Relaxed structures: CuInSnTeSe3

A uniaxial stress strained CuInSnTeSe3 along [010]. Positive strain is tensile. Indices refer to the conventional cell of the ordered crystal (P1). On the tetragonal axes of the simpler crystal in which Se and Te aren't told apart, [010] is of the type <100>. The atoms and the rest of the lattice relaxed, so that the only stress is the imposed one.

CuInSnTeSe3 (P1), -2.4% uniaxial strain along [010], relaxed in HSE06 (VASP):
7
Lattice="2.9571 2.9676 -5.935 -2.6634 -2.8885 -5.9031 -3.0413 2.8932 5.896" pbc="T T T"
Se -1.386 -1.381 -7.428
Te -1.195 1.752 -4.323
In -2.82 -0.021 -2.915
Se -1.322 4.309 -1.541
Sn -2.873 2.906 -0.053
Cu -0.028 0.028 -0.037
Se -1.545 1.306 1.427

CuInSnTeSe3 (P1), -2.4% uniaxial strain along [010], relaxed in PBEsol (GPAW):
7
Lattice="2.8959 2.935 -5.8492 -2.6216 -2.8609 -5.8263 -2.9688 2.8562 5.8127" pbc="T T T"
Se -1.458 -1.353 -7.361
Te -1.159 1.801 -4.235
In -2.764 -0.028 -2.881
Se -1.203 4.246 -1.537
Sn -2.815 2.862 -0.056
Cu -0.023 0.033 -0.043
Se -1.527 1.209 1.437

CuInSnTeSe3 (P1), -2.4% uniaxial strain along [010], relaxed in r2SCAN (VASP):
7
Lattice="2.9316 2.9757 -5.9472 -2.6574 -2.8962 -5.9235 -3.0136 2.8991 5.9078" pbc="T T T"
Se -1.421 -1.399 -7.443
Te -1.212 1.776 -4.347
In -2.809 -0.027 -2.926
Se -1.279 4.342 -1.538
Sn -2.851 2.909 -0.063
Cu -0.027 0.032 -0.037
Se -1.522 1.285 1.424

CuInSnTeSe3 (P1), -1.2% uniaxial strain along [010], relaxed in HSE06 (VASP):
7
Lattice="2.9981 2.9583 -5.9283 -2.6905 -2.8809 -5.8927 -3.0844 2.8867 5.89" pbc="T T T"
Se -1.383 -1.379 -7.417
Te -1.212 1.744 -4.315
In -2.854 -0.019 -2.911
Se -1.355 4.3 -1.531
Cu -0.025 0.03 -0.041
Sn -2.91 2.897 -0.045
Se -1.556 1.302 1.421

CuInSnTeSe3 (P1), -1.2% uniaxial strain along [010], relaxed in PBEsol (GPAW):
7
Lattice="2.9369 2.9144 -5.8278 -2.6468 -2.8478 -5.8033 -3.0123 2.8444 5.7949" pbc="T T T"
Se -1.459 -1.345 -7.339
Te -1.172 1.791 -4.213
In -2.799 -0.027 -2.869
Se -1.233 4.222 -1.523
Cu -0.017 0.036 -0.047
Sn -2.852 2.844 -0.045
Se -1.537 1.194 1.431

CuInSnTeSe3 (P1), -1.2% uniaxial strain along [010], relaxed in r2SCAN (VASP):
7
Lattice="2.9722 2.9554 -5.9245 -2.6846 -2.8832 -5.9002 -3.0561 2.887 5.8885" pbc="T T T"
Se -1.423 -1.391 -7.419
Te -1.228 1.766 -4.325
In -2.844 -0.027 -2.914
Se -1.308 4.317 -1.525
Sn -2.888 2.891 -0.052
Cu -0.023 0.034 -0.042
Se -1.534 1.271 1.419

CuInSnTeSe3 (P1), +1.2% uniaxial strain along [010], relaxed in HSE06 (VASP):
7
Lattice="3.0797 2.922 -5.8819 -2.7471 -2.8548 -5.8428 -3.168 2.8609 5.8487" pbc="T T T"
Se -1.386 -1.366 -7.362
Te -1.242 1.728 -4.272
In -2.922 -0.017 -2.889
Se -1.415 4.253 -1.506
Cu -0.019 0.033 -0.052
Sn -2.983 2.863 -0.024
Se -1.581 1.275 1.411

CuInSnTeSe3 (P1), +1.2% uniaxial strain along [010], relaxed in PBEsol (GPAW):
7
Lattice="3.0189 2.8763 -5.7928 -2.6956 -2.8177 -5.7594 -3.101 2.8191 5.7638" pbc="T T T"
Se -1.459 -1.33 -7.295
Te -1.198 1.777 -4.173
In -2.866 -0.021 -2.848
Se -1.296 4.176 -1.499
Cu -0.007 0.038 -0.053
Sn -2.928 2.811 -0.023
Se -1.559 1.167 1.417

CuInSnTeSe3 (P1), +1.2% uniaxial strain along [010], relaxed in r2SCAN (VASP):
7
Lattice="3.0537 2.919 -5.8861 -2.7386 -2.8563 -5.8569 -3.1415 2.8624 5.8549" pbc="T T T"
Se -1.426 -1.376 -7.374
Te -1.259 1.75 -4.287
In -2.913 -0.024 -2.894
Se -1.369 4.272 -1.5
Cu -0.014 0.038 -0.051
Sn -2.962 2.858 -0.03
Se -1.557 1.244 1.407

CuInSnTeSe3 (P1), +2.4% uniaxial strain along [010], relaxed in HSE06 (VASP):
7
Lattice="3.1213 2.9112 -5.8713 -2.7742 -2.843 -5.8262 -3.2111 2.8496 5.8375" pbc="T T T"
Se -1.384 -1.36 -7.345
Te -1.257 1.723 -4.258
In -2.956 -0.015 -2.884
Se -1.448 4.24 -1.496
Cu -0.013 0.034 -0.056
Sn -3.02 2.852 -0.015
Se -1.594 1.266 1.403

CuInSnTeSe3 (P1), +2.4% uniaxial strain along [010], relaxed in PBEsol (GPAW):
7
Lattice="3.0615 2.8581 -5.7825 -2.7177 -2.8008 -5.7411 -3.1476 2.8054 5.7541" pbc="T T T"
Se -1.456 -1.323 -7.277
Te -1.21 1.772 -4.156
In -2.899 -0.015 -2.839
Se -1.33 4.154 -1.489
Cu 0 0.037 -0.057
Sn -2.967 2.796 -0.011
Se -1.567 1.155 1.408

CuInSnTeSe3 (P1), +2.4% uniaxial strain along [010], relaxed in r2SCAN (VASP):
7
Lattice="3.0947 2.9023 -5.8689 -2.7652 -2.8423 -5.8355 -3.1847 2.8497 5.8389" pbc="T T T"
Se -1.427 -1.368 -7.352
Te -1.273 1.744 -4.268
In -2.948 -0.022 -2.885
Se -1.401 4.25 -1.489
Cu -0.008 0.039 -0.056
Sn -3 2.843 -0.019
Se -1.568 1.231 1.4

CuInSnTeSe3 (P1), +2.4% uniaxial strain along [010], other dimensions held, relaxed in HSE06 (VASP):
7
Lattice="3.1123 2.9396 -5.9045 -2.784 -2.8676 -5.867 -3.2013 2.8734 5.8688" pbc="T T T"
Se -1.385 -1.382 -7.378
Te -1.273 1.725 -4.3
In -2.959 -0.016 -2.905
Se -1.456 4.287 -1.506
Cu -0.019 0.03 -0.052
Sn -3.017 2.879 -0.025
Se -1.586 1.299 1.402

CuInSnTeSe3 (P1), +2.4% uniaxial strain along [010], other dimensions held, relaxed in PBEsol (GPAW):
7
Lattice="3.0491 2.8949 -5.8093 -2.7357 -2.8331 -5.7813 -3.1296 2.832 5.7788" pbc="T T T"
Se -1.464 -1.35 -7.305
Te -1.229 1.776 -4.198
In -2.904 -0.021 -2.865
Se -1.333 4.214 -1.498
Cu -0.006 0.034 -0.053
Sn -2.959 2.825 -0.027
Se -1.563 1.187 1.408

CuInSnTeSe3 (P1), +2.4% uniaxial strain along [010], other dimensions held, relaxed in r2SCAN (VASP):
7
Lattice="3.0854 2.9364 -5.9048 -2.7765 -2.8695 -5.8785 -3.1734 2.8748 5.8714" pbc="T T T"
Se -1.429 -1.392 -7.387
Te -1.29 1.748 -4.313
In -2.951 -0.024 -2.908
Se -1.407 4.306 -1.499
Cu -0.013 0.036 -0.052
Sn -2.995 2.872 -0.032
Se -1.561 1.264 1.399
